Relaxed surfaces of DyCoCd (Cmcm)

Miller indices refer to the conventional cell with roughly a = 3.9 Å, b = 16.7 Å, c = 3.8 Å. A slab's termination, or an adsorbate's site, needn't be the most stable one. Unless it was free, the lattice is the bulk crystal's, which may come from another functional.

A (010) slab (8 Cd, 8 Co and 8 Dy atoms), relaxed in r2SCAN:
24
Lattice="3.7837 0 0 0 7.7806 0 0 0 30.5581" pbc="T T F"
Cd 0.946 3.885 7.704
Cd 0.946 7.775 7.704
Dy 2.838 1.943 9.523
Dy 2.838 5.833 9.523
Co 0.946 3.889 10.527
Co 0.946 7.779 10.527
Co 2.838 3.888 11.666
Co 2.838 7.778 11.666
Dy 0.946 1.945 12.672
Dy 0.946 5.836 12.672
Cd 2.838 0.002 14.499
Cd 2.838 3.892 14.499
Cd 0.946 1.943 16.059
Cd 0.946 5.833 16.059
Dy 2.838 -0.001 17.886
Dy 2.838 3.89 17.886
Co 0.946 1.947 18.892
Co 0.946 5.837 18.892
Co 2.838 1.947 20.031
Co 2.838 5.837 20.031
Dy 0.946 0.002 21.035
Dy 0.946 3.892 21.035
Cd 2.838 1.95 22.854
Cd 2.838 5.84 22.854

A (170) slab (12 Cd, 12 Co and 12 Dy atoms), relaxed in r2SCAN:
36
Lattice="3.7837 0 0 0 15.9911 0 0 0 27.2874" pbc="T T F"
Cd 0.946 0.722 7.741
Co 0.946 11.666 8.057
Dy 2.838 13.97 8.284
Dy 0.946 9.084 8.983
Co 2.838 11.162 9.1
Cd 2.838 6.459 9.464
Cd 0.946 4.116 9.709
Co 0.946 15.178 10.021
Dy 2.838 1.436 10.214
Dy 0.946 12.368 10.868
Co 2.838 14.592 10.99
Cd 2.838 9.789 11.512
Cd 0.946 7.383 11.844
Co 0.946 2.545 12.083
Dy 2.838 4.756 12.339
Dy 0.946 15.719 12.882
Co 2.838 1.92 13.039
Cd 2.838 13.111 13.449
Cd 0.946 10.649 13.839
Co 0.946 5.848 14.248
Dy 2.838 8.041 14.406
Dy 0.946 3.013 14.948
Co 2.838 5.223 15.205
Cd 2.838 0.386 15.444
Cd 0.946 13.971 15.775
Co 0.946 9.168 16.298
Dy 2.838 11.392 16.42
Dy 0.946 6.333 17.073
Co 2.838 8.582 17.267
Cd 2.838 3.653 17.579
Cd 0.946 1.309 17.823
Co 0.946 12.597 18.188
Dy 2.838 14.676 18.304
Dy 0.946 9.79 19.004
Co 2.838 12.094 19.231
Cd 2.838 7.047 19.546

A (150) slab (12 Cd, 12 Co and 12 Dy atoms), relaxed in r2SCAN:
36
Lattice="3.7837 0 0 0 12.8415 0 0 0 28.9175" pbc="T T F"
Co 2.838 4.178 7.662
Dy 2.838 6.891 8.127
Cd 0.946 9.571 8.126
Dy 0.946 1.92 8.238
Cd 2.838 11.92 8.15
Co 0.946 4.857 8.603
Co 2.838 1.061 10.15
Dy 2.838 3.964 10.523
Cd 2.838 9.065 10.639
Cd 0.946 6.624 10.735
Dy 0.946 11.757 10.737
Co 0.946 1.806 11.024
Co 2.838 10.966 12.758
Dy 2.838 1.034 13.09
Cd 0.946 3.696 13.214
Cd 2.838 6.157 13.172
Dy 0.946 8.835 13.298
Co 0.946 11.752 13.596
Co 2.838 8.039 15.321
Dy 2.838 10.955 15.62
Cd 0.946 0.793 15.745
Cd 2.838 3.253 15.702
Dy 0.946 5.915 15.826
Co 0.946 8.824 16.159
Co 2.838 5.142 17.892
Cd 2.838 0.324 18.184
Dy 2.838 8.031 18.181
Cd 0.946 10.724 18.28
Dy 0.946 2.983 18.395
Co 0.946 5.886 18.766
Co 2.838 2.091 20.315
Dy 2.838 5.029 20.678
Dy 0.946 0.057 20.791
Cd 0.946 7.869 20.767
Cd 2.838 10.218 20.791
Co 0.946 2.771 21.255

A (111) slab (16 Cd, 16 Co and 16 Dy atoms), relaxed in r2SCAN:
48
Lattice="9.4029 0 0 -4.6546 9.8051 0 0 0 24.53" pbc="T T F"
Co -0.081 0.535 7.778
Co -2.409 5.437 7.778
Dy -0.432 3.413 7.992
Dy -2.76 8.316 7.992
Cd 2.397 1.731 8.116
Cd 0.07 6.634 8.116
Cd 2.598 4.812 8.309
Cd 0.271 9.714 8.309
Dy 5.369 3.133 8.638
Dy 3.042 8.035 8.638
Co 7.442 1.117 8.846
Co 5.115 6.02 8.846
Co 7.65 2.777 10.305
Co 5.323 7.68 10.305
Dy 0.309 0.737 10.492
Dy -2.019 5.639 10.492
Cd 0.789 3.971 10.859
Cd -1.538 8.873 10.859
Cd 3.337 2.172 11.042
Cd 1.01 7.074 11.042
Dy 6.162 0.485 11.32
Dy 3.835 5.388 11.32
Co 5.859 3.367 11.482
Co 3.532 8.269 11.482
Co 8.466 0.013 13.048
Co 6.139 4.915 13.048
Dy -1.24 2.894 13.21
Dy -3.567 7.797 13.21
Cd 1.585 1.208 13.489
Cd -0.743 6.11 13.489
Cd 1.806 4.312 13.671
Cd -0.522 9.214 13.671
Dy 4.613 2.643 14.038
Dy 2.286 7.545 14.038
Co 6.675 0.603 14.225
Co 4.347 5.505 14.225
Co 6.883 2.262 15.684
Co 4.556 7.165 15.684
Dy 8.956 0.247 15.892
Dy 6.629 5.15 15.892
Cd -0.003 3.471 16.221
Cd -2.331 8.373 16.221
Cd 2.525 1.649 16.414
Cd 0.198 6.551 16.414
Dy 3.027 4.869 16.538
Dy 0.7 9.772 16.538
Co 5.004 2.845 16.752
Co 2.676 7.747 16.752
